Relaxed structures from a DFT study of these cases:
- N in place of one Pt atom in the top plane of the Pt(111) surface
- N in place of one Pt atom 2.3 Å below the Pt(111) surface
- N in place of one Pt atom 4.6 Å below the Pt(111) surface

They can include metastable forms, forms that only their symmetry keeps from distorting, and reference structures, such as a clean host or a free molecule. Many lattices were held, and may come from another functional. Learned potentials proposed many of the starting structures, and made any amorphous part.

A slab (1 N and 41 Pt atoms), relaxed in rev-vdW-DF2 with the first 14 atoms held:
42
Lattice="7.3901 0 0 -3.695 6.4 0 0 0 24.9" pbc="T T F"
Pt 4.223 0.61 5.5
Pt -0.528 1.524 5.5
Pt 2.111 2.438 5.5
Pt 4.751 3.352 5.5
Pt 0 4.267 5.5
Pt 2.639 5.181 5.5
Pt -2.112 6.095 5.5
Pt 5.807 0.305 7.781
Pt 1.056 1.219 7.781
Pt 3.695 2.133 7.781
Pt -1.056 3.048 7.781
Pt 1.584 3.962 7.781
Pt 4.223 4.876 7.781
Pt -0.528 5.79 7.781
Pt 7.385 0 10.047
Pt 0.528 2.748 10.046
Pt 2.644 0.91 10.055
Pt 5.273 1.825 10.054
Pt 3.167 3.658 10.052
Pt -1.58 4.575 10.056
Pt 1.058 5.489 10.069
Pt -0.526 1.518 12.311
Pt 2.116 2.441 12.315
Pt 4.758 3.337 12.316
Pt 0.003 4.266 12.345
Pt 2.633 5.179 12.339
Pt -2.107 6.091 12.316
Pt 4.225 0.598 12.371
Pt 4.23 4.85 14.549
Pt 1.098 1.192 14.578
Pt 3.695 2.1 14.616
Pt -1.052 2.991 14.599
Pt 1.557 3.984 14.646
Pt 5.801 0.262 14.669
Pt -0.497 5.77 14.681
Pt 0.576 2.682 16.84
Pt 3.152 3.675 16.803
Pt -1.585 4.478 16.825
Pt 3.74 6.32 16.835
Pt 2.583 0.807 17.039
Pt 5.39 1.794 16.974
N 4.142 0.915 18.008

A slab (1 N and 41 Pt atoms), relaxed in rev-vdW-DF2 with the first 14 atoms held:
42
Lattice="7.3901 0 0 -3.695 6.4 0 0 0 24.9" pbc="T T F"
Pt 4.223 0.61 5.5
Pt -0.528 1.524 5.5
Pt 2.111 2.438 5.5
Pt 4.751 3.352 5.5
Pt 0 4.267 5.5
Pt 2.639 5.181 5.5
Pt -2.112 6.095 5.5
Pt 5.807 0.305 7.781
Pt 1.056 1.219 7.781
Pt 3.695 2.133 7.781
Pt -1.056 3.048 7.781
Pt 1.584 3.962 7.781
Pt 4.223 4.876 7.781
Pt -0.528 5.79 7.781
Pt 2.643 0.904 10.039
Pt 0.521 2.737 10.048
Pt 3.17 3.656 10.044
Pt 5.281 1.822 10.065
Pt -1.583 4.569 10.058
Pt 1.058 5.481 10.071
Pt 3.689 6.397 10.06
Pt 4.232 0.604 12.349
Pt 2.116 2.437 12.286
Pt 4.757 3.357 12.321
Pt 0.006 4.265 12.335
Pt 2.641 5.181 12.35
Pt -2.102 6.098 12.318
Pt -0.536 1.507 12.352
Pt 1.074 1.241 14.578
Pt 3.72 2.166 14.574
Pt -1.029 3.063 14.599
Pt 1.592 3.989 14.619
Pt 4.244 4.91 14.6
Pt -0.501 5.821 14.646
Pt 5.781 0.254 14.727
N 5.887 0.35 16.698
Pt 2.7 1.083 16.858
Pt 0.596 2.874 16.862
Pt 3.212 3.796 16.893
Pt -1.474 4.645 16.868
Pt 5.233 2.092 17.044
Pt 0.316 0.058 17.12

A slab (1 N and 41 Pt atoms), relaxed in rev-vdW-DF2 with the first 14 atoms held:
42
Lattice="7.3901 0 0 -3.695 6.4 0 0 0 24.9" pbc="T T F"
Pt 4.223 0.61 5.5
Pt -0.528 1.524 5.5
Pt 2.111 2.438 5.5
Pt 4.751 3.352 5.5
Pt 0 4.267 5.5
Pt 2.639 5.181 5.5
Pt -2.112 6.095 5.5
Pt 5.807 0.305 7.781
Pt 1.056 1.219 7.781
Pt 3.695 2.133 7.781
Pt -1.056 3.048 7.781
Pt 1.584 3.962 7.781
Pt 4.223 4.876 7.781
Pt -0.528 5.79 7.781
Pt 2.633 0.915 10.048
Pt 0.533 2.745 10.047
Pt 3.169 3.652 10.047
Pt 5.282 1.822 10.073
Pt -1.587 4.571 10.052
Pt 1.056 5.485 10.071
Pt 3.683 6.397 10.069
Pt 2.114 2.439 12.329
Pt 4.738 3.359 12.318
Pt -0.013 4.254 12.316
Pt -2.099 6.097 12.317
Pt 4.261 0.608 12.362
Pt -0.543 1.477 12.36
Pt 2.611 5.214 12.373
Pt -1.044 2.982 14.525
Pt 1.016 1.151 14.562
Pt 3.728 2.149 14.571
Pt 1.559 4.013 14.563
Pt 4.154 4.891 14.558
Pt -0.459 5.836 14.561
Pt 2.645 0.913 16.82
Pt 5.289 1.831 16.767
Pt 0.5 2.708 16.792
Pt -1.555 4.545 16.756
Pt 0.053 0.061 16.88
Pt 3.18 3.57 16.924
Pt 0.968 5.524 16.884
N 2.624 5.207 17.828

A slab (1 N and 41 Pt atoms), relaxed in rev-vdW-DF2 with the first 14 atoms held:
42
Lattice="7.3901 0 0 -3.695 6.4 0 0 0 24.9" pbc="T T F"
Pt 4.223 0.61 5.5
Pt -0.528 1.524 5.5
Pt 2.111 2.438 5.5
Pt 4.751 3.352 5.5
Pt 0 4.267 5.5
Pt 2.639 5.181 5.5
Pt -2.112 6.095 5.5
Pt 5.807 0.305 7.781
Pt 1.056 1.219 7.781
Pt 3.695 2.133 7.781
Pt -1.056 3.048 7.781
Pt 1.584 3.962 7.781
Pt 4.223 4.876 7.781
Pt -0.528 5.79 7.781
Pt 2.639 0.924 10.03
Pt 0 -0.001 10.076
Pt 5.278 1.818 10.053
Pt 0.529 2.743 10.055
Pt 3.18 3.669 10.06
Pt -1.584 4.561 10.071
Pt 1.041 5.486 10.052
Pt 4.212 0.6 12.323
Pt -0.538 1.513 12.338
Pt 2.128 2.423 12.302
Pt 0.012 4.242 12.337
Pt -2.112 6.058 12.335
Pt 4.744 3.383 12.372
Pt 2.667 5.156 12.35
Pt 5.768 0.222 14.581
Pt 1.168 1.185 14.554
Pt 3.732 2.157 14.574
Pt -1.101 3.02 14.59
Pt 1.609 3.919 14.577
Pt -0.548 5.693 14.58
N 3.823 6.075 15.206
Pt 2.696 0.799 16.874
Pt 5.303 1.746 16.887
Pt 0.548 2.648 16.865
Pt 3.195 3.534 16.859
Pt -1.543 4.445 16.881
Pt 1.091 5.369 16.895
Pt 3.759 6.234 17.117

A slab (1 N and 41 Pt atoms), relaxed in rev-vdW-DF2 with the first 14 atoms held:
42
Lattice="7.3901 0 0 -3.695 6.4 0 0 0 24.9" pbc="T T F"
Pt 4.223 0.61 5.5
Pt -0.528 1.524 5.5
Pt 2.111 2.438 5.5
Pt 4.751 3.352 5.5
Pt 0 4.267 5.5
Pt 2.639 5.181 5.5
Pt -2.112 6.095 5.5
Pt 5.807 0.305 7.781
Pt 1.056 1.219 7.781
Pt 3.695 2.133 7.781
Pt -1.056 3.048 7.781
Pt 1.584 3.962 7.781
Pt 4.223 4.876 7.781
Pt -0.528 5.79 7.781
Pt 0.021 0.024 10.043
Pt 3.173 3.642 10.04
Pt 2.648 0.923 10.053
Pt 5.285 1.818 10.068
Pt 0.523 2.755 10.075
Pt -1.592 4.574 10.078
Pt 1.044 5.494 10.05
Pt 2.665 5.194 12.224
Pt 4.194 0.63 12.377
Pt -0.564 1.55 12.376
Pt 2.072 2.435 12.351
Pt 4.71 3.375 12.366
Pt -0.02 4.288 12.356
Pt -2.133 6.088 12.363
N 2.795 5.2 14.148
Pt 0.994 1.18 14.625
Pt 3.602 2.195 14.634
Pt -1.206 3.152 14.615
Pt -0.648 5.792 14.612
Pt 1.477 3.915 14.699
Pt 5.736 0.469 14.75
Pt -1.753 4.642 16.839
Pt 2.509 0.958 16.906
Pt 0.367 2.77 16.92
Pt 3.051 3.734 16.92
Pt 0.932 5.542 16.936
Pt 7.286 0.037 16.951
Pt 5.128 1.94 16.968

A slab (1 N and 41 Pt atoms), relaxed in rev-vdW-DF2 with the first 14 atoms held:
42
Lattice="7.3901 0 0 -3.695 6.4 0 0 0 24.9" pbc="T T F"
Pt 4.223 0.61 5.5
Pt -0.528 1.524 5.5
Pt 2.111 2.438 5.5
Pt 4.751 3.352 5.5
Pt 0 4.267 5.5
Pt 2.639 5.181 5.5
Pt -2.112 6.095 5.5
Pt 5.807 0.305 7.781
Pt 1.056 1.219 7.781
Pt 3.695 2.133 7.781
Pt -1.056 3.048 7.781
Pt 1.584 3.962 7.781
Pt 4.223 4.876 7.781
Pt -0.528 5.79 7.781
Pt 2.642 0.918 10.044
Pt 5.28 1.823 10.044
Pt 1.051 5.486 10.043
Pt 0.527 2.742 10.052
Pt 3.17 3.664 10.072
Pt -1.591 4.57 10.072
Pt -3.69 6.394 10.072
Pt 4.222 0.608 12.319
Pt -0.538 1.536 12.316
Pt 2.104 2.422 12.315
Pt 0.015 4.267 12.315
Pt 4.725 3.385 12.364
Pt 2.681 5.183 12.363
Pt -2.131 6.055 12.363
Pt 5.865 0.291 14.548
Pt 3.673 2.188 14.548
Pt 1.631 3.996 14.55
Pt -0.569 5.742 14.548
Pt 1.061 1.155 14.551
Pt -1.115 3.071 14.551
Pt 2.663 0.929 16.802
Pt 5.279 1.794 16.802
Pt 0.525 2.739 16.792
Pt 1.025 5.495 16.802
Pt -0.015 0.049 16.867
Pt 3.127 3.617 16.866
Pt -1.536 4.553 16.866
N 4.22 4.873 17.852

A slab (1 N and 41 Pt atoms), relaxed in rev-vdW-DF2 with the first 14 atoms held:
42
Lattice="7.3901 0 0 -3.695 6.4 0 0 0 24.9" pbc="T T F"
Pt 4.223 0.61 5.5
Pt -0.528 1.524 5.5
Pt 2.111 2.438 5.5
Pt 4.751 3.352 5.5
Pt 0 4.267 5.5
Pt 2.639 5.181 5.5
Pt -2.112 6.095 5.5
Pt 5.807 0.305 7.781
Pt 1.056 1.219 7.781
Pt 3.695 2.133 7.781
Pt -1.056 3.048 7.781
Pt 1.584 3.962 7.781
Pt 4.223 4.876 7.781
Pt -0.528 5.79 7.781
Pt 7.388 0 10.039
Pt 2.64 0.912 10.039
Pt 0.529 2.744 10.039
Pt 5.256 1.862 10.087
Pt 3.208 3.659 10.086
Pt -1.601 4.535 10.086
Pt 1.056 5.485 10.05
Pt 4.191 0.633 12.281
Pt -0.568 1.519 12.268
Pt 2.128 2.475 12.268
Pt -0.006 4.226 12.281
Pt 2.677 5.195 12.28
Pt -2.087 6.061 12.268
N 4.749 3.352 13.542
Pt 5.783 0.309 14.542
Pt 1.055 1.219 14.518
Pt 3.642 2.094 14.545
Pt -0.999 3.021 14.545
Pt 1.598 3.978 14.542
Pt 4.215 4.94 14.545
Pt -0.522 5.768 14.542
Pt 0.001 0.001 16.846
Pt 2.636 0.917 16.845
Pt 0.526 2.741 16.845
Pt 5.272 1.831 16.873
Pt 3.17 3.661 16.872
Pt -1.583 4.568 16.872
Pt 1.055 5.486 16.854

A slab (1 N and 41 Pt atoms), relaxed in rev-vdW-DF2 with the first 14 atoms held:
42
Lattice="7.3901 0 0 -3.695 6.4 0 0 0 24.9" pbc="T T F"
Pt 4.223 0.61 5.5
Pt -0.528 1.524 5.5
Pt 2.111 2.438 5.5
Pt 4.751 3.352 5.5
Pt 0 4.267 5.5
Pt 2.639 5.181 5.5
Pt -2.112 6.095 5.5
Pt 5.807 0.305 7.781
Pt 1.056 1.219 7.781
Pt 3.695 2.133 7.781
Pt -1.056 3.048 7.781
Pt 1.584 3.962 7.781
Pt 4.223 4.876 7.781
Pt -0.528 5.79 7.781
Pt 2.637 0.937 10.067
Pt 5.299 1.753 10.082
Pt 0.509 2.73 10.066
Pt 3.092 3.678 10.082
Pt -1.527 4.627 10.082
Pt 1.056 5.486 10.076
Pt -3.674 6.39 10.066
N 4.751 3.353 11.056
Pt 4.208 0.638 12.347
Pt -0.556 1.508 12.336
Pt 2.114 2.471 12.336
Pt -0.015 4.237 12.346
Pt 2.674 5.181 12.345
Pt -2.081 6.077 12.336
Pt 3.716 2.166 14.514
Pt -1.092 3.045 14.514
Pt 4.246 4.841 14.512
Pt 5.819 0.295 14.58
Pt 1.058 1.218 14.578
Pt 1.574 3.958 14.58
Pt -0.523 5.802 14.58
Pt 5.28 1.837 16.834
Pt 3.18 3.654 16.834
Pt -1.586 4.565 16.834
Pt -0.002 0.016 16.879
Pt 2.632 0.9 16.88
Pt 0.549 2.739 16.88
Pt 1.059 5.485 16.873
